Relaxed structures: I4/mmm Pa(101) on Fm-3m TaN(100)

4 cells of Pa(101) on 4 of TaN(100), with [1-1-1] along [011]; the film is strained by +0.4% and −2.7% in the plane and +1.9% along its normal. The learned potential PET-MAD placed the film on the substrate, for up to three pairs of terminations. DFT then relaxed up to 6 Å on each side of the interface, with the rest of the substrate held and the rest of the film rigid, and the same atoms of each slab alone.

The interface (N24Pa20Ta24), relaxed in r2SCAN+rVV10:
68
Lattice="3.1032 0 0 0 12.4126 0 0 0 38.4" pbc="T T F"
N 2.826 3.003 7.186
N 2.826 6.106 7.186
N 2.826 9.209 7.186
N 2.826 12.312 7.186
Ta 1.272 1.448 7.547
Ta 1.272 4.551 7.547
Ta 1.272 7.654 7.547
Ta 1.272 10.757 7.547
Ta 2.865 3.025 9.473
Ta 2.865 6.128 9.473
Ta 2.865 9.231 9.473
Ta 2.865 12.334 9.473
N 1.314 1.476 9.724
N 1.314 4.579 9.724
N 1.314 7.683 9.724
N 1.314 10.786 9.724
N 2.802 3.011 11.727
N 2.802 6.114 11.727
N 2.802 9.217 11.727
N 2.802 12.32 11.727
Ta 1.259 1.462 11.938
Ta 1.259 4.565 11.938
Ta 1.259 7.668 11.938
Ta 1.259 10.771 11.938
Ta 3.09 0.147 13.91
Ta 3.095 3.238 13.908
Ta 3.089 6.352 13.904
Ta 3.083 9.467 13.908
N 1.532 1.685 14.204
N 1.529 4.788 14.184
N 1.527 7.9 14.184
N 1.529 11.005 14.205
N 2.995 6.274 16.142
N 3.026 0.069 16.174
N 2.99 3.18 16.152
N 3.033 9.37 16.159
Ta 1.443 1.626 16.407
Ta 1.417 4.734 16.378
Ta 1.461 7.816 16.385
Ta 1.484 10.92 16.41
Ta 3.042 0.188 18.42
Ta 0.044 3.276 18.396
Ta 0.045 6.385 18.387
Ta 3.04 9.502 18.401
N 1.542 1.74 18.614
N 1.593 4.835 18.563
N 1.545 7.946 18.578
N 1.487 11.055 18.621
Pa 1.554 1.84 20.923
Pa 1.713 4.854 20.903
Pa 1.584 7.966 20.922
Pa 1.388 11.026 20.93
Pa 1.554 0.253 23.471
Pa 0.436 3.326 23.538
Pa 3.081 6.515 23.507
Pa 2.527 9.615 23.5
Pa 2.249 2.1 25.999
Pa 1.473 5.203 25.999
Pa 0.697 8.307 25.999
Pa 3.025 11.41 25.999
Pa 0.656 0.772 28.549
Pa 2.984 3.875 28.549
Pa 2.208 6.978 28.549
Pa 1.432 10.082 28.549
Pa 1.707 2.407 31.017
Pa 0.931 5.51 31.017
Pa 0.155 8.614 31.017
Pa 2.482 11.717 31.017

The strained slab of I4/mmm Pa(101) alone (Pa20), relaxed in r2SCAN+rVV10:
20
Lattice="3.1032 0 0 0 12.4126 0 0 0 24" pbc="T T F"
Pa 2.765 1.163 7.172
Pa 2.475 4.22 7.16
Pa 1.143 7.371 7.185
Pa 0.968 10.427 7.164
Pa 0.772 2.892 9.625
Pa 2.931 6 9.631
Pa 2.357 9.101 9.629
Pa 1.37 12.214 9.622
Pa 2.195 1.653 12.116
Pa 1.419 4.756 12.116
Pa 0.643 7.859 12.116
Pa 2.971 10.962 12.116
Pa 0.602 0.324 14.666
Pa 2.93 3.428 14.666
Pa 2.154 6.531 14.666
Pa 1.378 9.634 14.666
Pa 1.653 1.96 17.133
Pa 0.877 5.063 17.133
Pa 0.101 8.166 17.133
Pa 2.429 11.269 17.133
